Relaxed structures: I4/mmm In(101) on I4/mcm Mo2B(001)

10 cells of In(101) on 3 of Mo2B(001), with [1-3-1] along [010]; the film is strained by −0.1% and −3.6% in the plane and +3.2% along its normal. The learned potential PET-MAD placed the film on the substrate, for up to three pairs of terminations. DFT then relaxed up to 6 Å on each side of the interface, with the rest of the substrate held and the rest of the film rigid, and the same atoms of each slab alone.

The interface (B30In50Mo60), relaxed in r2SCAN+rVV10:
140
Lattice="5.5335 0 0 0 16.6005 0 0 0 38.4" pbc="T T F"
B 0 -0.001 7.437
B 2.768 2.764 7.436
B 0 5.533 7.437
B 2.768 8.298 7.436
B 0 11.066 7.437
B 2.768 13.831 7.436
Mo 1.824 0.943 8.116
Mo 4.588 1.823 8.117
Mo 0.943 3.709 8.117
Mo 3.711 4.589 8.114
Mo 1.824 6.477 8.116
Mo 4.588 7.356 8.117
Mo 0.943 9.243 8.117
Mo 3.711 10.122 8.114
Mo 1.824 12.01 8.116
Mo 4.588 12.89 8.117
Mo 0.943 14.776 8.117
Mo 3.711 15.656 8.114
B 0 -0.001 9.282
B 2.768 2.766 9.283
B 0 5.533 9.282
B 2.768 8.3 9.283
B 0 11.066 9.282
B 2.768 13.833 9.283
Mo 3.714 0.945 10.455
Mo 0.946 1.821 10.456
Mo 4.587 3.715 10.455
Mo 1.819 4.586 10.456
Mo 3.714 6.479 10.455
Mo 0.946 7.354 10.456
Mo 4.587 9.248 10.455
Mo 1.819 10.119 10.456
Mo 3.714 12.012 10.455
Mo 0.946 12.888 10.456
Mo 4.587 14.782 10.455
Mo 1.819 15.653 10.456
B 2.767 2.766 11.649
B 2.767 8.299 11.649
B 2.767 13.833 11.649
B 0.001 0 11.653
B 0.001 5.534 11.653
B 0.001 11.067 11.653
Mo 1.816 0.922 12.827
Mo 4.609 1.812 12.824
Mo 0.923 3.72 12.823
Mo 3.72 4.609 12.826
Mo 1.824 6.477 12.843
Mo 4.589 7.36 12.84
Mo 0.954 9.22 12.825
Mo 3.687 10.109 12.825
Mo 1.847 12.025 12.825
Mo 4.579 12.913 12.827
Mo 0.945 14.772 12.838
Mo 3.708 15.654 12.842
B 2.767 2.763 13.898
B 0.001 11.069 13.882
B 5.531 0.021 14.096
B 0.003 5.509 14.108
B 2.766 8.324 14.126
B 2.767 13.81 14.125
Mo 3.658 0.982 15.214
Mo 0.964 1.864 15.215
Mo 4.572 3.662 15.21
Mo 1.883 4.544 15.206
Mo 3.668 6.467 15.201
Mo 0.893 7.361 15.203
Mo 4.647 9.287 15.21
Mo 1.795 10.176 15.214
Mo 3.738 11.959 15.218
Mo 0.888 12.85 15.216
Mo 4.639 14.775 15.207
Mo 1.86 15.665 15.203
B 0.007 5.534 16.201
B 2.755 8.31 16.175
B 2.781 13.821 16.186
B 5.527 16.592 16.237
B 2.77 2.77 16.544
B 0 11.062 16.558
Mo 1.608 0.932 17.527
Mo 1.024 3.832 17.545
Mo 3.943 4.619 17.526
Mo 1.655 6.444 17.526
Mo 1.139 9.194 17.526
Mo 3.784 10.007 17.539
Mo 1.733 12.129 17.549
Mo 4.414 12.933 17.523
Mo 3.85 15.666 17.527
Mo 4.506 1.705 17.552
Mo 4.312 7.403 17.567
Mo 1.223 14.749 17.571
In 5.345 5.932 19.822
In 0.186 16.22 19.814
In 2.523 7.879 19.866
In 3.009 14.182 19.862
In 3.02 0.948 19.995
In 5.529 2.776 19.983
In 2.527 4.529 19.983
In 5.256 9.274 19.987
In 2.719 11.013 19.982
In 0.271 12.878 20.004
In 5.446 6.089 22.773
In 2.675 7.74 22.804
In 2.602 14.382 22.785
In 5.371 16.051 22.757
In 2.598 1.115 22.878
In 5.42 2.772 22.899
In 2.697 4.444 22.887
In 5.452 9.394 22.887
In 2.643 11.058 22.902
In 5.357 12.721 22.882
In 2.459 1.16 25.876
In 5.226 2.82 25.876
In 2.459 4.481 25.876
In 5.226 6.141 25.876
In 2.459 7.801 25.876
In 5.226 9.461 25.876
In 2.459 11.121 25.876
In 5.226 12.781 25.876
In 2.459 14.441 25.876
In 5.226 16.101 25.876
In 4.315 1.133 28.612
In 1.548 2.793 28.612
In 4.315 4.454 28.612
In 1.548 6.114 28.612
In 4.315 7.774 28.612
In 1.548 9.434 28.612
In 4.315 11.094 28.612
In 1.548 12.754 28.612
In 4.315 14.414 28.612
In 1.548 16.074 28.612
In 0.648 1.125 31.372
In 3.414 2.785 31.372
In 0.648 4.445 31.372
In 3.414 6.105 31.372
In 0.648 7.765 31.372
In 3.414 9.425 31.372
In 0.648 11.085 31.372
In 3.414 12.745 31.372
In 0.648 14.405 31.372
In 3.414 16.065 31.372

The strained slab of I4/mmm In(101) alone (In50), relaxed in r2SCAN+rVV10:
50
Lattice="5.5335 0 0 0 16.6005 0 0 0 24" pbc="T T F"
In 0.816 1.164 6.466
In 3.581 2.822 6.461
In 0.812 4.485 6.464
In 3.577 6.141 6.464
In 0.811 7.803 6.468
In 3.579 9.461 6.469
In 0.813 11.125 6.47
In 3.582 12.783 6.469
In 0.816 14.445 6.468
In 3.584 16.104 6.469
In 2.702 1.167 9.227
In 5.468 2.826 9.224
In 2.701 4.484 9.224
In 5.467 6.142 9.227
In 2.7 7.802 9.228
In 5.467 9.462 9.228
In 2.701 11.124 9.228
In 5.467 12.785 9.229
In 2.701 14.446 9.228
In 5.468 16.107 9.228
In 4.566 1.181 11.989
In 1.799 2.841 11.989
In 4.566 4.501 11.989
In 1.799 6.161 11.989
In 4.566 7.821 11.989
In 1.799 9.481 11.989
In 4.566 11.141 11.989
In 1.799 12.801 11.989
In 4.566 14.461 11.989
In 1.799 16.121 11.989
In 0.888 1.154 14.725
In 3.655 2.814 14.725
In 0.888 4.474 14.725
In 3.655 6.134 14.725
In 0.888 7.794 14.725
In 3.655 9.454 14.725
In 0.888 11.114 14.725
In 3.655 12.774 14.725
In 0.888 14.434 14.725
In 3.655 16.094 14.725
In 2.754 1.145 17.485
In 5.521 2.805 17.485
In 2.754 4.465 17.485
In 5.521 6.125 17.485
In 2.754 7.785 17.485
In 5.521 9.445 17.485
In 2.754 11.105 17.485
In 5.521 12.765 17.485
In 2.754 14.426 17.485
In 5.521 16.086 17.485

The interface (B30In50Mo60), relaxed in r2SCAN+rVV10:
140
Lattice="5.5335 0 0 0 16.6005 0 0 0 38.4" pbc="T T F"
B 2.766 2.764 7.319
B 2.766 8.297 7.319
B 2.766 13.83 7.319
Mo 1.793 0.944 8.031
Mo 4.587 1.792 8.033
Mo 0.943 3.737 8.03
Mo 3.739 4.586 8.03
Mo 1.793 6.477 8.031
Mo 4.587 7.325 8.033
Mo 0.943 9.271 8.03
Mo 3.739 10.119 8.03
Mo 1.793 12.011 8.031
Mo 4.587 12.859 8.033
Mo 0.943 14.804 8.03
Mo 3.739 15.653 8.03
B 2.767 2.766 9.101
B 2.767 8.3 9.101
B 2.767 13.833 9.101
B 5.533 0 9.221
B 5.533 5.533 9.221
B 5.533 11.067 9.221
Mo 3.699 0.959 10.344
Mo 0.96 1.835 10.344
Mo 4.573 3.701 10.343
Mo 1.832 4.572 10.343
Mo 3.699 6.492 10.344
Mo 0.96 7.369 10.344
Mo 4.573 9.234 10.343
Mo 1.832 10.106 10.343
Mo 3.699 12.026 10.344
Mo 0.96 12.902 10.344
Mo 4.573 14.767 10.343
Mo 1.832 15.639 10.343
B 0.001 0 11.49
B 0.001 5.533 11.49
B 0.001 11.067 11.49
B 2.767 2.766 11.605
B 2.767 8.3 11.605
B 2.767 13.833 11.605
Mo 1.827 0.94 12.733
Mo 4.594 1.827 12.733
Mo 0.94 3.706 12.733
Mo 3.706 4.594 12.733
Mo 1.827 6.473 12.733
Mo 4.594 7.361 12.733
Mo 0.94 9.24 12.733
Mo 3.706 10.127 12.733
Mo 1.827 12.007 12.733
Mo 4.594 12.894 12.733
Mo 0.94 14.773 12.733
Mo 3.706 15.661 12.733
B 2.766 2.775 13.848
B 2.765 8.295 13.845
B 2.767 13.835 13.831
B 0.001 -0.002 13.996
B 5.532 5.538 14.003
B 0.003 11.058 14.012
Mo 3.686 0.959 15.087
Mo 0.95 1.852 15.086
Mo 4.569 3.699 15.123
Mo 1.832 4.579 15.125
Mo 3.695 6.497 15.134
Mo 0.97 7.373 15.132
Mo 4.574 9.207 15.114
Mo 1.851 10.099 15.111
Mo 3.697 12.028 15.105
Mo 0.972 12.908 15.111
Mo 4.573 14.749 15.092
Mo 1.836 15.63 15.106
B 5.526 5.533 16.211
B 0.022 11.066 16.153
B 5.523 16.593 16.162
B 2.767 2.77 16.347
B 2.764 8.293 16.395
B 2.753 13.827 16.362
Mo 1.79 0.907 17.398
Mo 4.601 1.773 17.424
Mo 3.748 10.174 17.428
Mo 4.634 12.884 17.411
Mo 3.727 15.676 17.418
Mo 0.927 3.71 17.46
Mo 3.727 4.605 17.494
Mo 1.776 6.45 17.501
Mo 4.594 7.323 17.5
Mo 0.932 9.3 17.466
Mo 1.795 11.995 17.486
Mo 0.924 14.828 17.47
B 2.779 2.726 18.163
B 2.767 8.339 18.216
B 2.793 13.845 18.174
In 5.302 11.227 19.635
In 0.045 5.214 19.68
In 3.189 0.557 19.891
In 0.461 1.766 19.9
In 4.674 14.604 19.896
In 0.267 8.19 20.033
In 2.536 10.262 19.997
In 3.072 6.823 20.096
In 2.724 3.916 20.198
In 1.75 13.418 20.22
In 0.021 5.099 22.731
In 5.496 11.734 22.708
In 2.724 0.122 22.835
In 5.479 1.797 22.832
In 5.525 15.123 22.807
In 2.742 10.083 22.945
In 2.76 6.75 23.021
In 5.508 8.437 22.968
In 2.812 13.406 22.974
In 2.762 3.389 23.059
In 4.664 0.078 25.67
In 1.897 1.738 25.67
In 4.664 3.398 25.67
In 1.897 5.058 25.67
In 4.664 6.718 25.67
In 1.897 8.379 25.67
In 4.664 10.039 25.67
In 1.897 11.699 25.67
In 4.664 13.359 25.67
In 1.897 15.019 25.67
In 0.987 0.105 28.406
In 3.753 1.765 28.406
In 0.987 3.425 28.406
In 3.753 5.085 28.406
In 0.987 6.745 28.406
In 3.753 8.405 28.406
In 0.987 10.066 28.406
In 3.753 11.726 28.406
In 0.987 13.386 28.406
In 3.753 15.046 28.406
In 2.853 0.114 31.166
In 0.086 1.774 31.166
In 2.853 3.434 31.166
In 0.086 5.094 31.166
In 2.853 6.754 31.166
In 0.086 8.414 31.166
In 2.853 10.074 31.166
In 0.086 11.734 31.166
In 2.853 13.394 31.166
In 0.086 15.054 31.166

The interface (B30In50Mo60), relaxed in r2SCAN+rVV10:
140
Lattice="5.5335 0 0 0 16.6005 0 0 0 38.4" pbc="T T F"
Mo 3.805 0.825 7.627
Mo 0.818 1.728 7.624
Mo 4.71 3.8 7.63
Mo 1.728 4.716 7.627
Mo 3.805 6.358 7.627
Mo 0.818 7.261 7.624
Mo 4.71 9.334 7.63
Mo 1.728 10.249 7.627
Mo 3.805 11.892 7.627
Mo 0.818 12.795 7.624
Mo 4.71 14.867 7.63
Mo 1.728 15.783 7.627
B 2.761 2.766 8.308
B 2.761 8.299 8.308
B 2.761 13.833 8.308
B 5.532 -0.001 8.939
B 5.532 5.533 8.939
B 5.532 11.066 8.939
Mo 1.859 0.998 9.901
Mo 4.535 1.86 9.902
Mo 0.994 3.673 9.901
Mo 3.671 4.54 9.902
Mo 1.859 6.531 9.901
Mo 4.535 7.393 9.902
Mo 0.994 9.207 9.901
Mo 3.671 10.073 9.902
Mo 1.859 12.064 9.901
Mo 4.535 12.927 9.902
Mo 0.994 14.74 9.901
Mo 3.671 15.607 9.902
B 5.533 -0.001 10.963
B 5.533 5.533 10.963
B 5.533 11.066 10.963
B 2.768 2.767 11.188
B 2.768 8.3 11.188
B 2.768 13.834 11.188
Mo 3.706 0.94 12.282
Mo 0.94 1.827 12.282
Mo 4.594 3.706 12.282
Mo 1.827 4.594 12.282
Mo 3.706 6.473 12.282
Mo 0.94 7.361 12.282
Mo 4.594 9.24 12.282
Mo 1.827 10.127 12.282
Mo 3.706 12.007 12.282
Mo 0.94 12.894 12.282
Mo 4.594 14.773 12.282
Mo 1.827 15.661 12.282
B 2.765 2.76 13.402
B 2.767 8.307 13.397
B 2.767 13.832 13.408
B 5.532 5.543 13.505
B 0.001 11.069 13.501
B 5.533 16.592 13.495
Mo 1.827 0.936 14.646
Mo 4.577 1.817 14.644
Mo 0.933 3.693 14.618
Mo 3.69 4.595 14.619
Mo 1.824 6.498 14.644
Mo 4.583 7.38 14.647
Mo 0.956 9.248 14.67
Mo 3.707 10.121 14.664
Mo 1.828 12.018 14.675
Mo 4.583 12.893 14.676
Mo 0.953 14.77 14.666
Mo 3.71 15.641 14.668
B 5.53 0.005 15.829
B 2.759 2.75 15.816
B 5.527 5.55 15.765
B 2.762 8.297 15.869
B 0.005 11.067 15.851
B 2.774 13.833 15.884
Mo 4.585 3.721 16.931
Mo 1.814 4.585 16.93
Mo 3.708 0.962 17.028
Mo 0.921 1.868 16.978
Mo 3.692 6.43 16.974
Mo 0.937 7.335 17.032
Mo 4.629 9.202 17.008
Mo 1.85 10.12 17.042
Mo 3.693 11.989 17.04
Mo 0.924 12.911 17.039
Mo 4.62 14.786 17.041
Mo 1.859 15.702 17.006
B 0.035 0.041 17.762
B 2.756 2.821 17.765
B 5.522 5.482 17.765
B 2.802 8.258 17.764
B 0.001 11.048 17.761
B 2.768 13.854 17.763
In 1.754 1.343 19.62
In 4.72 2.934 19.582
In 1.958 5.371 19.581
In 4.516 6.971 19.617
In 1.306 8.681 19.691
In 4.053 10.112 19.679
In 1.596 11.739 19.659
In 4.365 13.171 19.654
In 1.285 14.803 19.679
In 4.077 16.228 19.694
In 4.271 3.359 22.494
In 1.505 4.956 22.498
In 4.295 0.071 22.649
In 1.518 1.708 22.589
In 4.285 6.613 22.594
In 1.517 8.255 22.64
In 4.253 9.958 22.663
In 1.465 11.621 22.658
In 4.229 13.307 22.65
In 1.492 14.971 22.661
In 0.542 0.169 25.373
In 3.309 1.829 25.373
In 0.542 3.489 25.373
In 3.309 5.15 25.373
In 0.542 6.81 25.373
In 3.309 8.47 25.373
In 0.542 10.13 25.373
In 3.309 11.79 25.373
In 0.542 13.45 25.373
In 3.309 15.11 25.373
In 2.398 0.142 28.109
In 5.165 1.802 28.109
In 2.398 3.462 28.109
In 5.165 5.122 28.109
In 2.398 6.783 28.109
In 5.165 8.443 28.109
In 2.398 10.103 28.109
In 5.165 11.763 28.109
In 2.398 13.423 28.109
In 5.165 15.083 28.109
In 4.264 0.134 30.869
In 1.498 1.794 30.869
In 4.264 3.454 30.869
In 1.498 5.114 30.869
In 4.264 6.774 30.869
In 1.498 8.434 30.869
In 4.264 10.094 30.869
In 1.498 11.754 30.869
In 4.264 13.414 30.869
In 1.498 15.074 30.869
